Relaxed crystal structures

CaGdTiNbO7 (Imma), relaxed in r2SCAN:
{"group": "Imma", "cell": {"a": 7.369, "b": 7.19, "c": 10.278}, "sites": [["Ti", "4a", 0, 0, 0], ["Ca", "4b", 0, 0, 0.5], ["Nb", "4c", 0.25, 0.25, 0.25], ["Gd", "4d", 0.25, 0.25, 0.75], ["O", "4e", 0, 0.25, 0.9281], ["O", "4e", 0, 0.25, 0.3236], ["O", "4e", 0, 0.25, 0.6301], ["O", "16j", 0.1939, 0.0485, 0.1264]]}

CaGdTiTaO7 (Imma), relaxed in r2SCAN:
{"group": "Imma", "cell": {"a": 7.364, "b": 7.194, "c": 10.281}, "sites": [["Ti", "4a", 0, 0, 0], ["Ca", "4b", 0, 0, 0.5], ["Ta", "4c", 0.25, 0.25, 0.25], ["Gd", "4d", 0.25, 0.25, 0.75], ["O", "4e", 0, 0.25, 0.9281], ["O", "4e", 0, 0.25, 0.323], ["O", "4e", 0, 0.25, 0.6299], ["O", "16j", 0.1942, 0.0488, 0.1264]]}

Gd2Ta2O5N2 (I4122), relaxed in r2SCAN:
{"group": "I4_122", "cell": {"a": 7.365, "c": 10.481}, "sites": [["Gd", "8f", 0.4988, 0.25, 0.125], ["Ta", "8f", 0.0073, 0.25, 0.125], ["O", "4b", 0, 0, 0.5], ["O", "8c", 0, 0, 0.2052], ["N", "8d", 0.1921, 0.1921, 0], ["O", "8e", 0.7847, 0.2153, 0]]}

KGdS2 (R-3m), relaxed in HSE06:
{"group": "R-3m", "cell": {"a": 4.093, "c": 22.025}, "sites": [["K", "3a", 0, 0, 0], ["Gd", "3b", 0, 0, 0.5], ["S", "6c", 0, 0, 0.2345]]}

NaGdTaNbO7 (Imma), relaxed in r2SCAN:
{"group": "Imma", "cell": {"a": 7.412, "b": 7.347, "c": 10.441}, "sites": [["Nb", "4a", 0, 0, 0], ["Na", "4b", 0, 0, 0.5], ["Ta", "4c", 0.25, 0.25, 0.25], ["Gd", "4d", 0.25, 0.25, 0.75], ["O", "4e", 0, 0.25, 0.929], ["O", "4e", 0, 0.25, 0.3118], ["O", "4e", 0, 0.25, 0.6406], ["O", "16j", 0.1885, 0.0529, 0.1276]]}

GdTaON2 (Pna21), relaxed in r2SCAN:
{"group": "Pna2_1", "cell": {"a": 5.686, "b": 5.538, "c": 7.974}, "sites": [["Gd", "4a", 0.0507, 0.9974, 0.25], ["Ta", "4a", 0.0105, 0.5142, 0.0064], ["N", "4a", 0.4715, 0.0905, 0.2431], ["N", "4a", 0.3033, 0.6971, 0.0401], ["O", "4a", 0.3065, 0.6974, 0.444]]}

Ca4Gd4Ti4Ta3NbO28 (P2/m), relaxed in r2SCAN:
{"group": "P2/m", "cell": {"a": 7.366, "b": 7.192, "c": 10.28, "beta": 90}, "sites": [["Nb", "1a", 0, 0, 0], ["Ta", "1d", 0.5, 0, 0], ["Ta", "1h", 0.5, 0.5, 0.5], ["Ta", "1f", 0, 0.5, 0.5], ["Gd", "1c", 0, 0, 0.5], ["Gd", "1g", 0.5, 0, 0.5], ["Gd", "1e", 0.5, 0.5, 0], ["Gd", "1b", 0, 0.5, 0], ["Ti", "4o", 0.7498, 0.75, 0.7499], ["Ca", "4o", 0.7502, 0.7502, 0.2498], ["O", "2m", 0.75, 0, 0.6781], ["O", "2n", 0.2499, 0.5, 0.1782], ["O", "2m", 0.7495, 0, 0.0734], ["O", "2n", 0.25, 0.5, 0.5729], ["O", "2m", 0.75, 0, 0.38], ["O", "2n", 0.25, 0.5, 0.88], ["O", "4o", 0.944, 0.7988, 0.8764], ["O", "4o", 0.5561, 0.7986, 0.8764], ["O", "4o", 0.4442, 0.2987, 0.3764], ["O", "4o", 0.0557, 0.2987, 0.3763]]}

NaCa3Gd4Ti3Ta4NbO28 (P2/m), relaxed in r2SCAN:
{"group": "P2/m", "cell": {"a": 7.225, "b": 7.382, "c": 10.313, "beta": 89.44}, "sites": [["Nb", "1a", 0, 0, 0], ["Ti", "1d", 0.5, 0, 0], ["Ti", "1h", 0.5, 0.5, 0.5], ["Ti", "1f", 0, 0.5, 0.5], ["Ca", "1c", 0, 0, 0.5], ["Ca", "1g", 0.5, 0, 0.5], ["Ca", "1e", 0.5, 0.5, 0], ["Na", "1b", 0, 0.5, 0], ["Ta", "4o", 0.2548, 0.2514, 0.2525], ["Gd", "4o", 0.2456, 0.2555, 0.7475], ["O", "2m", 0.252, 0, 0.9272], ["O", "2n", 0.7504, 0.5, 0.4291], ["O", "2m", 0.2523, 0, 0.3251], ["O", "2n", 0.7413, 0.5, 0.8154], ["O", "2m", 0.2487, 0, 0.6308], ["O", "2n", 0.7442, 0.5, 0.1335], ["O", "4o", 0.0523, 0.19, 0.13], ["O", "4o", 0.449, 0.1917, 0.1256], ["O", "4o", 0.5465, 0.6947, 0.6253], ["O", "4o", 0.9507, 0.6937, 0.6259]]}

NaCa3Gd4Ti3Ta4NbO28 (P1), relaxed in r2SCAN:
{"group": "P1", "cell": {"a": 7.227, "b": 7.384, "c": 10.31, "alpha": 89.99, "beta": 89.46, "gamma": 90}, "sites": [["Ta", "1a", 0, 0, 0], ["Ti", "1a", 0.5001, -0.0027, -0.0023], ["Ti", "1a", 0.4922, 0.5002, 0.502], ["Ti", "1a", -0.0078, 0.4975, 0.4961], ["Ca", "1a", 0.0004, 0.0024, 0.4985], ["Ca", "1a", 0.4998, 0.0018, 0.4993], ["Ca", "1a", 0.5, 0.5021, -0.0013], ["Na", "1a", 0, 0.5014, -0.0004], ["Nb", "1a", 0.2574, 0.257, 0.25], ["Ta", "1a", 0.7453, 0.2515, 0.7471], ["Ta", "1a", 0.747, 0.7487, 0.7457], ["Ta", "1a", 0.2545, 0.754, 0.2535], ["Gd", "1a", 0.2457, 0.2543, 0.7479], ["Gd", "1a", 0.7549, 0.2535, 0.2501], ["Gd", "1a", 0.7533, 0.7427, 0.2528], ["Gd", "1a", 0.245, 0.7439, 0.746], ["O", "1a", 0.2515, -0.0005, 0.926], ["O", "1a", 0.7473, 0.0001, 0.0717], ["O", "1a", 0.7504, 0.4996, 0.4277], ["O", "1a", 0.2496, 0.4993, 0.5705], ["O", "1a", 0.2521, 0.0001, 0.3252], ["O", "1a", 0.7474, -0.0001, 0.674], ["O", "1a", 0.741, 0.4999, 0.8144], ["O", "1a", 0.2583, 0.5013, 0.1835], ["O", "1a", 0.2483, -0.0001, 0.6299], ["O", "1a", 0.7509, -0.0007, 0.3683], ["O", "1a", 0.7436, 0.4993, 0.1325], ["O", "1a", 0.2554, 0.5, 0.8657], ["O", "1a", 0.0516, 0.1894, 0.1288], ["O", "1a", 0.9474, 0.1895, 0.8694], ["O", "1a", 0.9471, 0.81, 0.8693], ["O", "1a", 0.0519, 0.8097, 0.129], ["O", "1a", 0.4476, 0.1903, 0.1247], ["O", "1a", 0.5506, 0.1912, 0.8735], ["O", "1a", 0.5509, 0.8075, 0.8733], ["O", "1a", 0.4487, 0.8079, 0.1249], ["O", "1a", 0.5462, 0.6946, 0.6245], ["O", "1a", 0.453, 0.6936, 0.3739], ["O", "1a", 0.4534, 0.3052, 0.3739], ["O", "1a", 0.5463, 0.3047, 0.6246], ["O", "1a", 0.9505, 0.6928, 0.6247], ["O", "1a", 0.0489, 0.6926, 0.3729], ["O", "1a", 0.0483, 0.3051, 0.3727], ["O", "1a", 0.9504, 0.3059, 0.6249]]}

NaCa3Gd4Ti3Ta4NbO28 (P1), relaxed in r2SCAN:
{"group": "P1", "cell": {"a": 7.665, "b": 13.196, "c": 5.39, "alpha": 89.58, "beta": 90.07, "gamma": 98.42}, "sites": [["Na", "1a", 0.2858, 0.1103, 0.2795], ["Ca", "1a", 0.7138, 0.8935, 0.7778], ["Ca", "1a", 0.758, 0.0815, 0.2845], ["Ca", "1a", 0.2408, 0.9258, 0.7844], ["Gd", "1a", 0.3579, 0.3918, 0.7851], ["Gd", "1a", 0.6412, 0.6041, 0.2806], ["Gd", "1a", 0.8585, 0.4341, 0.8464], ["Gd", "1a", 0.1415, 0.5618, 0.3444], ["Ti", "1a", 0.0225, 0.1156, 0.7901], ["Nb", "1a", 0.9814, 0.8944, 0.2821], ["Ti", "1a", 0.5101, 0.1185, 0.7939], ["Ti", "1a", 0.4785, 0.8856, 0.2878], ["Ta", "1a", 0.0779, 0.3062, 0.2817], ["Ta", "1a", 0.9228, 0.6899, 0.7756], ["Ta", "1a", 0.5827, 0.3123, 0.2938], ["Ta", "1a", 0.4161, 0.6874, 0.7871], ["O", "1a", 0.7841, 0.1079, 0.8458], ["O", "1a", 0.2232, 0.88, 0.3467], ["O", "1a", 0.2759, 0.0975, 0.7023], ["O", "1a", 0.7281, 0.9053, 0.1958], ["O", "1a", 0.0434, 0.0165, 0.0646], ["O", "1a", 0.9631, 0.9787, 0.5655], ["O", "1a", 0.4753, 0.0209, 0.0486], ["O", "1a", 0.5278, 0.9766, 0.5448], ["O", "1a", 0.1156, 0.2334, 0.9711], ["O", "1a", 0.8776, 0.7673, 0.47], ["O", "1a", 0.4991, 0.2407, 0.9689], ["O", "1a", 0.5071, 0.7648, 0.4701], ["O", "1a", 0.0058, 0.1834, 0.4665], ["O", "1a", 0.9918, 0.8161, 0.9534], ["O", "1a", 0.5829, 0.1851, 0.4636], ["O", "1a", 0.4253, 0.8186, 0.9495], ["O", "1a", 0.076, 0.4068, 0.5559], ["O", "1a", 0.9236, 0.5913, 0.0537], ["O", "1a", 0.6302, 0.3914, 0.584], ["O", "1a", 0.3697, 0.6134, 0.087], ["O", "1a", 0.137, 0.4308, 0.0639], ["O", "1a", 0.8652, 0.5688, 0.5616], ["O", "1a", 0.5883, 0.4447, 0.0837], ["O", "1a", 0.4124, 0.5572, 0.586], ["O", "1a", 0.3278, 0.3104, 0.3804], ["O", "1a", 0.6737, 0.692, 0.8784], ["O", "1a", 0.8295, 0.3152, 0.1841], ["O", "1a", 0.1709, 0.6851, 0.6788]]}

NaCa3Gd4Ti3Ta4NbO28 (P1), relaxed in r2SCAN:
{"group": "P1", "cell": {"a": 7.587, "b": 13.617, "c": 5.487, "alpha": 90.08, "beta": 89.99, "gamma": 98.13}, "sites": [["Gd", "1a", 0.286, 0.115, 0.275], ["Gd", "1a", 0.7169, 0.8766, 0.7712], ["Gd", "1a", 0.77, 0.083, 0.2909], ["Gd", "1a", 0.2438, 0.9149, 0.791], ["Ca", "1a", 0.3635, 0.4029, 0.7868], ["Na", "1a", 0.6369, 0.5789, 0.3018], ["Ca", "1a", 0.862, 0.4335, 0.8545], ["Ca", "1a", 0.1441, 0.5581, 0.3531], ["Ti", "1a", 0.0341, 0.1132, 0.791], ["Nb", "1a", 0.9757, 0.8811, 0.2846], ["Ti", "1a", 0.5322, 0.1146, 0.7925], ["Ti", "1a", 0.479, 0.8784, 0.2902], ["Ta", "1a", 0.079, 0.3142, 0.2992], ["Ta", "1a", 0.9257, 0.6722, 0.7959], ["Ta", "1a", 0.5891, 0.317, 0.3008], ["Ta", "1a", 0.4158, 0.6728, 0.8051], ["O", "1a", 0.78, 0.0998, 0.8621], ["O", "1a", 0.2296, 0.8945, 0.3603], ["O", "1a", 0.2741, 0.0816, 0.6864], ["O", "1a", 0.7323, 0.912, 0.1824], ["O", "1a", 0.0601, 0.0135, 0.0549], ["O", "1a", 0.9464, 0.978, 0.5514], ["O", "1a", 0.4589, 0.0168, 0.052], ["O", "1a", 0.5488, 0.9768, 0.5518], ["O", "1a", 0.1153, 0.21, 0.999], ["O", "1a", 0.8933, 0.7796, 0.4898], ["O", "1a", 0.4991, 0.2124, 0.9973], ["O", "1a", 0.5034, 0.7822, 0.4966], ["O", "1a", 0.018, 0.1728, 0.4745], ["O", "1a", 0.9888, 0.8202, 0.9642], ["O", "1a", 0.5738, 0.171, 0.4703], ["O", "1a", 0.4345, 0.8227, 0.9705], ["O", "1a", 0.0744, 0.3959, 0.5675], ["O", "1a", 0.9368, 0.5924, 0.0619], ["O", "1a", 0.635, 0.38, 0.591], ["O", "1a", 0.3679, 0.6163, 0.0977], ["O", "1a", 0.1355, 0.4171, 0.0789], ["O", "1a", 0.8791, 0.5696, 0.5791], ["O", "1a", 0.5875, 0.4228, 0.0897], ["O", "1a", 0.4019, 0.5595, 0.6114], ["O", "1a", 0.3269, 0.2898, 0.3731], ["O", "1a", 0.6803, 0.7034, 0.8521], ["O", "1a", 0.8271, 0.2888, 0.2034], ["O", "1a", 0.1795, 0.7045, 0.7031]]}
